Relaxed structures: I4mm Pb2ZrTiO6(110) [perovskite (100)] on Fdd2 Sr3As4(110)

2 cells of Pb2ZrTiO6(110) on 1 of Sr3As4(110), with [1-11] along [001]; the film is strained by +4.4% and +0.1% in the plane and −1.2% along its normal. The learned potential PET-MAD placed the film on the substrate, for up to three pairs of terminations. DFT then relaxed up to 6 Å on each side of the interface, with the rest of the substrate held and the rest of the film rigid, and the same atoms of each slab alone.

The interface (32 As, 60 O, 20 Pb, 24 Sr, 10 Ti and 10 Zr atoms), relaxed in r2SCAN+rVV10:
156
Lattice="5.9836 0 0 0 11.6323 0 0 0 56" pbc="T T F"
As 0.093 8.869 7.119
Sr 1.339 6.184 7.973
Sr 5.905 0.095 8.095
As 5.949 3.261 8.682
As 4.441 5.221 8.805
As 1.701 9.26 8.906
Sr 4.559 8.394 9.815
Sr 2.992 2.768 9.987
As 4.307 0.033 10.666
As 0.033 1.852 10.816
As 1.556 7.593 10.828
Sr 5.825 4.958 11.713
Sr 1.34 10.704 11.785
As 5.874 7.98 12.625
As 2.882 4.154 12.765
Sr 4.337 1.411 13.619
Sr 2.841 7.187 13.668
As 3.006 10.291 14.544
As 1.387 0.531 14.589
As 4.502 4.54 14.598
Sr 1.504 3.69 15.554
Sr 0.008 9.506 15.554
As 4.502 2.841 16.51
As 1.387 6.849 16.52
As 3.006 8.722 16.564
Sr 2.841 0.194 17.441
Sr 4.337 5.969 17.49
As 2.882 3.227 18.343
As 5.874 11.033 18.484
Sr 1.345 8.29 19.337
Sr 5.833 2.433 19.386
As 0.014 5.538 20.263
As 4.378 7.41 20.307
As 1.51 11.419 20.317
Sr 3 4.753 21.273
Sr 4.495 10.569 21.273
As 4.378 2.096 22.238
As 1.51 9.72 22.229
As 0.014 3.969 22.282
Sr 1.345 1.216 23.208
Sr 5.833 7.073 23.159
As 2.912 6.275 24.009
As 5.874 10.106 24.061
Sr 4.287 3.46 25.052
Sr 2.815 9.286 25.124
As 4.504 6.742 25.883
As 2.982 0.687 26.188
As 1.292 2.489 26.447
Sr 1.46 5.755 26.597
Sr 5.936 11.441 27.152
As 4.706 5.068 27.673
As 1.342 8.773 28.011
As 2.908 10.761 28.114
Sr 4.273 8.107 28.998
As 2.804 5.413 29.08
Sr 3.345 2.442 29.223
O 4.961 0.824 30.393
O 4.983 3.673 30.895
O 5.41 6.676 30.941
O 2.192 0.795 30.993
Zr 1.054 8.345 30.995
O 5.335 9.449 30.966
O 2.595 9.613 31.041
Ti 4.136 5.394 31.115
Ti 3.598 11.277 31.052
Zr 0.438 2.247 31.168
O 1.997 3.451 31.23
O 2.495 6.802 31.436
Pb 4.107 8.426 32.71
Pb 1.176 5.577 32.873
O 3.965 11.126 32.874
Pb 3.364 2.645 33.007
O 3.698 5.016 32.976
O 0.395 2.023 33.092
O 0.723 8.136 33.055
Pb 0.637 11.186 33.305
O 2.069 3.609 34.835
O 2.121 0.741 34.93
Ti 0.601 2.487 35.016
Zr 3.85 5.43 35
O 2.155 6.601 34.986
O 5.343 6.673 35.015
Ti 0.819 8.296 34.958
O 2.239 9.517 34.972
O 5.357 9.564 34.991
Zr 3.731 11.132 34.991
O 5.349 0.732 35.103
O 5.165 3.655 35.103
Pb 0.829 5.608 36.846
Pb 0.829 11.424 36.846
O 0.717 2.163 36.901
O 0.717 7.979 36.901
O 3.704 5.076 37.042
O 3.704 10.892 37.042
Pb 3.822 2.704 37.085
Pb 3.822 8.52 37.085
O 2.253 0.76 38.961
O 5.186 0.758 38.958
Zr 0.785 2.453 38.955
O 2.364 3.668 38.957
O 5.127 3.668 38.956
Ti 3.741 5.443 38.957
O 2.253 6.576 38.961
O 5.186 6.574 38.958
Zr 0.785 8.269 38.955
O 2.364 9.485 38.957
O 5.127 9.484 38.956
Ti 3.741 11.259 38.957
Pb 3.821 2.7 40.815
Pb 3.821 8.516 40.815
O 3.709 5.071 40.87
O 3.709 10.887 40.87
O 0.712 2.167 41.01
O 0.712 7.984 41.01
Pb 0.83 5.612 41.053
Pb 0.83 11.428 41.053
O 2.135 0.76 42.925
O 5.356 0.76 42.925
Ti 0.749 2.535 42.925
O 2.194 3.666 42.926
O 5.245 3.668 42.93
Zr 3.777 5.361 42.924
O 2.135 6.576 42.925
O 5.356 6.576 42.925
Ti 0.749 8.351 42.925
O 2.194 9.483 42.926
O 5.245 9.484 42.93
Zr 3.777 11.177 42.924
O 0.784 2.175 44.838
Pb 0.854 5.592 44.777
O 0.784 7.991 44.838
Pb 0.854 11.408 44.777
Pb 3.539 2.674 44.938
Pb 3.539 8.49 44.938
O 3.663 5.043 44.968
O 3.663 10.859 44.968
O 2.045 0.559 46.793
O 2.396 3.496 46.833
O 2.045 6.375 46.793
O 2.396 9.312 46.833
O 5.02 0.926 46.949
Zr 0.601 2.454 46.919
Ti 3.763 5.404 46.924
O 5.02 6.742 46.949
Zr 0.601 8.27 46.919
Ti 3.763 11.22 46.924
O 5.156 3.867 47.006
O 5.156 9.683 47.006
Pb 3.463 2.804 48.739
Pb 3.463 8.62 48.739
O 3.376 5.125 48.751
Pb 1.086 5.652 48.78
O 3.376 10.941 48.751
Pb 1.086 11.469 48.78
O 1.1 2.095 48.863
O 1.1 7.911 48.863

The strained slab of I4mm Pb2ZrTiO6(110) [perovskite (100)] alone (60 O, 20 Pb, 10 Ti and 10 Zr atoms), relaxed in r2SCAN+rVV10:
100
Lattice="5.9836 0 0 0 11.6323 0 0 0 32" pbc="T T F"
O 4.941 0.753 6.959
O 2.623 9.594 7.007
O 4.933 3.758 7.085
O 2.506 6.501 7.092
O 2.077 0.793 7.313
Zr 0.405 2.289 7.302
O 5.434 6.588 7.294
Zr 1.128 8.248 7.281
Ti 3.493 11.293 7.33
Ti 4.048 5.446 7.35
O 5.566 9.447 7.371
O 1.918 3.623 7.459
Pb 3.375 2.621 8.927
Pb 1.109 5.38 8.947
Pb 4.194 8.462 8.884
O 3.736 5.132 9.125
O 3.787 10.973 9.104
O 0.388 2.099 9.236
O 1.095 8.003 9.212
Pb 0.595 11.232 9.383
O 2.073 3.638 10.978
O 5.395 9.472 10.999
O 2.131 0.755 11.12
O 5.349 0.706 11.248
Ti 0.64 2.499 11.177
Zr 3.861 5.415 11.197
O 5.377 6.641 11.161
Ti 0.9 8.25 11.166
O 2.263 9.492 11.249
Zr 3.712 11.152 11.192
O 5.195 3.658 11.283
O 2.204 6.6 11.284
Pb 0.846 5.592 13.024
Pb 0.846 11.408 13.024
O 0.733 2.147 13.078
O 0.733 7.963 13.078
O 3.72 5.06 13.219
O 3.72 10.876 13.219
Pb 3.838 2.688 13.262
Pb 3.838 8.504 13.262
O 2.269 0.744 15.138
O 5.202 0.742 15.135
Zr 0.801 2.437 15.133
O 2.381 3.652 15.134
O 5.143 3.652 15.133
Ti 3.758 5.427 15.134
O 2.269 6.56 15.138
O 5.202 6.559 15.135
Zr 0.801 8.253 15.133
O 2.381 9.469 15.134
O 5.143 9.468 15.133
Ti 3.758 11.243 15.134
Pb 3.838 2.684 16.992
O 3.725 5.055 17.047
Pb 3.838 8.5 16.992
O 3.725 10.871 17.047
O 0.729 2.152 17.188
Pb 0.846 5.596 17.23
O 0.729 7.968 17.188
Pb 0.846 11.412 17.23
O 2.151 0.744 19.102
O 5.372 0.744 19.102
Ti 0.766 2.519 19.102
O 2.21 3.651 19.103
O 5.261 3.652 19.107
Zr 3.793 5.345 19.101
O 2.151 6.56 19.102
O 5.372 6.561 19.102
Ti 0.766 8.335 19.102
O 2.21 9.467 19.103
O 5.261 9.468 19.107
Zr 3.793 11.161 19.101
O 0.8 2.159 21.016
Pb 0.871 5.576 20.954
O 0.8 7.975 21.016
Pb 0.871 11.392 20.954
Pb 3.556 2.658 21.115
O 3.679 5.027 21.145
Pb 3.556 8.474 21.115
O 3.679 10.843 21.145
O 2.061 0.543 22.97
O 2.413 3.48 23.01
O 2.061 6.359 22.97
O 2.413 9.296 23.01
O 5.036 0.91 23.126
Zr 0.618 2.438 23.096
Ti 3.779 5.388 23.101
O 5.036 6.726 23.126
Zr 0.618 8.254 23.096
Ti 3.779 11.205 23.101
O 5.173 3.851 23.183
O 5.173 9.667 23.183
Pb 3.48 2.788 24.916
O 3.393 5.109 24.928
Pb 3.48 8.604 24.916
O 3.393 10.925 24.928
O 1.116 2.079 25.04
Pb 1.103 5.636 24.957
O 1.116 7.895 25.04
Pb 1.103 11.453 24.957

The interface (32 As, 60 O, 20 Pb, 24 Sr, 10 Ti and 10 Zr atoms), relaxed in r2SCAN+rVV10:
156
Lattice="5.9836 0 0 0 11.6323 0 0 0 56" pbc="T T F"
As 0.093 8.869 6.963
Sr 1.339 6.184 7.816
Sr 5.905 0.095 7.939
As 5.949 3.261 8.525
As 4.441 5.221 8.649
As 1.701 9.26 8.749
Sr 4.559 8.394 9.658
Sr 2.992 2.768 9.831
As 4.307 0.033 10.51
As 0.033 1.852 10.659
As 1.556 7.593 10.672
Sr 5.825 4.958 11.557
Sr 1.34 10.704 11.628
As 5.874 7.98 12.469
As 2.882 4.154 12.609
Sr 4.337 1.411 13.462
Sr 2.841 7.187 13.511
As 1.387 0.531 14.433
As 4.502 4.54 14.442
As 3.006 10.291 14.388
Sr 1.504 3.69 15.398
Sr 0.008 9.506 15.398
As 4.502 2.841 16.354
As 1.387 6.849 16.363
As 3.006 8.722 16.408
Sr 2.841 0.194 17.285
Sr 4.337 5.969 17.334
As 2.882 3.227 18.187
As 5.874 11.033 18.327
Sr 5.833 2.433 19.229
Sr 1.345 8.29 19.18
As 0.014 5.538 20.106
As 4.378 7.41 20.151
As 1.51 11.419 20.16
Sr 3 4.753 21.116
Sr 4.495 10.569 21.116
As 4.378 2.096 22.081
As 0.014 3.969 22.126
As 1.51 9.72 22.072
Sr 5.833 7.073 23.003
Sr 1.345 1.216 23.052
As 2.875 6.308 23.905
As 5.874 10.106 23.905
Sr 4.324 3.55 24.884
Sr 2.837 9.301 24.965
As 4.474 6.695 25.77
As 3.033 0.77 25.852
As 1.337 2.574 26.061
Sr 1.459 5.808 26.608
Sr 0.038 11.494 26.738
As 4.596 5.093 27.696
As 1.449 9.02 27.929
As 3.006 10.948 27.928
Sr 3.263 2.436 28.723
Sr 4.324 8.094 28.77
As 2.688 5.399 29.23
O 3.924 2.106 31.037
O 4.617 8.014 31.147
Pb 1.136 3.186 31.34
Pb 1.202 8.744 31.261
O 1.384 11.069 31.304
Pb 3.704 11.42 31.325
O 0.926 5.403 31.429
Pb 4.38 5.631 31.498
O 2.541 3.828 33.036
Zr 4.11 2.506 33.083
O 2.733 9.611 33.13
Ti 1.071 11.369 33.138
O 2.72 0.833 33.222
O 5.675 0.905 33.151
O 5.762 3.708 33.164
Ti 1.285 5.669 33.227
O 2.791 6.745 33.182
Zr 4.338 8.416 33.168
O 5.905 9.708 33.164
O 5.842 6.823 33.492
Pb 1.06 2.811 35.069
O 1.258 5.127 35.111
Pb 1.42 8.675 35.072
O 1.308 11.033 35.088
O 4.192 2.336 35.197
O 4.135 8.159 35.241
Pb 4.212 5.771 35.316
Pb 4.055 11.582 35.277
O 2.813 0.909 37.133
O 5.576 0.91 37.134
Ti 4.199 2.684 37.134
O 2.754 3.816 37.135
O 5.687 3.818 37.138
Zr 1.171 5.51 37.133
O 2.813 6.726 37.133
O 5.576 6.726 37.134
Ti 4.199 8.501 37.134
O 2.754 9.632 37.135
O 5.687 9.634 37.138
Zr 1.171 11.326 37.133
O 4.231 2.313 39.047
Pb 4.119 5.758 38.992
O 4.231 8.129 39.047
Pb 4.119 11.574 38.992
Pb 1.126 2.853 39.231
O 1.244 5.225 39.188
Pb 1.126 8.67 39.231
O 1.244 11.041 39.188
O 2.695 0.91 41.107
O 5.746 0.908 41.104
Zr 4.163 2.602 41.101
O 2.584 3.818 41.103
O 5.805 3.817 41.102
Ti 1.207 5.593 41.103
O 2.695 6.726 41.107
O 5.746 6.724 41.104
Zr 4.163 8.418 41.101
O 2.584 9.634 41.103
O 5.805 9.634 41.102
Ti 1.207 11.409 41.103
Pb 1.127 2.85 42.961
O 1.239 5.221 43.015
Pb 1.127 8.666 42.961
O 1.239 11.037 43.015
O 4.236 2.317 43.156
Pb 4.118 5.762 43.199
O 4.236 8.133 43.156
Pb 4.118 11.578 43.199
Ti 4.203 2.704 45.044
O 5.661 3.845 45.021
O 2.808 3.875 45.046
Zr 1.176 5.496 45.049
Ti 4.203 8.52 45.044
O 2.808 9.691 45.046
O 5.661 9.661 45.021
Zr 1.176 11.312 45.049
O 2.813 0.918 45.068
O 5.575 0.908 45.083
O 2.813 6.734 45.068
O 5.575 6.724 45.083
Pb 4.154 5.731 46.915
Pb 4.154 11.548 46.915
O 4.214 2.38 47.024
O 4.214 8.196 47.024
O 1.229 5.314 47.114
O 1.229 11.131 47.114
Pb 1.214 2.684 47.555
Pb 1.214 8.5 47.555
Ti 1.211 5.559 48.883
Ti 1.211 11.375 48.883
O 2.634 0.971 49.008
O 5.804 0.975 49.024
Zr 4.208 2.626 48.957
O 2.651 3.902 49.048
O 5.779 3.908 49.043
O 2.634 6.787 49.008
O 5.804 6.791 49.024
Zr 4.208 8.442 48.957
O 2.651 9.718 49.048
O 5.779 9.725 49.043

The strained slab of I4mm Pb2ZrTiO6(110) [perovskite (100)] alone (60 O, 20 Pb, 10 Ti and 10 Zr atoms), relaxed in r2SCAN+rVV10:
100
Lattice="5.9836 0 0 0 11.6323 0 0 0 32" pbc="T T F"
O 3.83 2.249 7.085
O 3.831 8.065 7.085
Pb 1.487 2.958 7.203
O 1.583 5.274 7.191
Pb 3.867 5.81 7.176
Pb 1.489 8.775 7.203
O 1.585 11.091 7.191
Pb 3.869 11.626 7.175
O 5.777 4.027 8.931
O 5.778 9.845 8.93
O 5.905 1.08 8.985
Zr 4.344 2.62 9.021
Ti 1.192 5.557 9.015
O 5.902 6.895 8.986
Zr 4.346 8.437 9.021
Ti 1.193 11.373 9.015
O 2.555 3.67 9.11
O 2.556 9.487 9.11
O 2.891 0.73 9.159
O 2.889 6.546 9.159
Pb 1.395 2.833 11.005
O 1.283 5.203 10.969
Pb 1.4 8.648 11.006
O 1.285 11.02 10.969
O 4.167 2.338 11.097
O 4.165 8.154 11.097
Pb 4.107 5.758 11.159
Pb 4.107 11.574 11.159
O 2.817 0.919 13.012
O 5.58 0.92 13.013
Ti 4.202 2.694 13.013
O 2.758 3.826 13.014
O 5.691 3.827 13.017
Zr 1.175 5.52 13.011
O 2.817 6.735 13.012
O 5.58 6.736 13.013
Ti 4.202 8.51 13.013
O 2.758 9.642 13.014
O 5.691 9.644 13.017
Zr 1.175 11.336 13.011
O 4.235 2.322 14.925
Pb 4.123 5.768 14.871
O 4.235 8.139 14.925
Pb 4.123 11.584 14.871
Pb 1.13 2.863 15.109
O 1.248 5.235 15.066
Pb 1.13 8.679 15.109
O 1.248 11.051 15.066
O 2.699 0.919 16.985
O 5.75 0.918 16.982
Zr 4.167 2.612 16.98
O 2.588 3.828 16.981
O 5.809 3.827 16.98
Ti 1.211 5.602 16.981
O 2.699 6.736 16.985
O 5.75 6.734 16.982
Zr 4.167 8.428 16.98
O 2.588 9.644 16.981
O 5.809 9.643 16.98
Ti 1.211 11.418 16.981
Pb 1.131 2.86 18.839
Pb 1.131 8.676 18.839
O 1.243 5.231 18.894
O 1.243 11.047 18.894
O 4.24 2.327 19.035
O 4.24 8.143 19.035
Pb 4.122 5.771 19.078
Pb 4.122 11.588 19.078
O 2.817 0.928 20.946
Ti 4.207 2.714 20.923
O 2.812 3.885 20.925
O 5.665 3.854 20.9
Zr 1.18 5.506 20.928
O 2.817 6.744 20.946
Ti 4.207 8.53 20.923
O 2.812 9.701 20.925
O 5.665 9.67 20.9
Zr 1.18 11.322 20.928
O 5.579 0.917 20.961
O 5.579 6.734 20.961
Pb 4.158 5.741 22.793
Pb 4.158 11.557 22.793
O 4.218 2.39 22.903
O 4.218 8.206 22.903
O 1.233 5.324 22.992
O 1.233 11.14 22.992
Pb 1.218 2.693 23.433
Pb 1.218 8.51 23.433
Zr 4.212 2.635 24.836
Ti 1.215 5.569 24.761
Zr 4.212 8.451 24.836
Ti 1.215 11.385 24.761
O 2.638 0.98 24.886
O 5.808 0.985 24.903
O 2.655 3.912 24.926
O 5.783 3.918 24.921
O 2.638 6.797 24.886
O 5.808 6.801 24.903
O 2.655 9.728 24.926
O 5.783 9.734 24.921
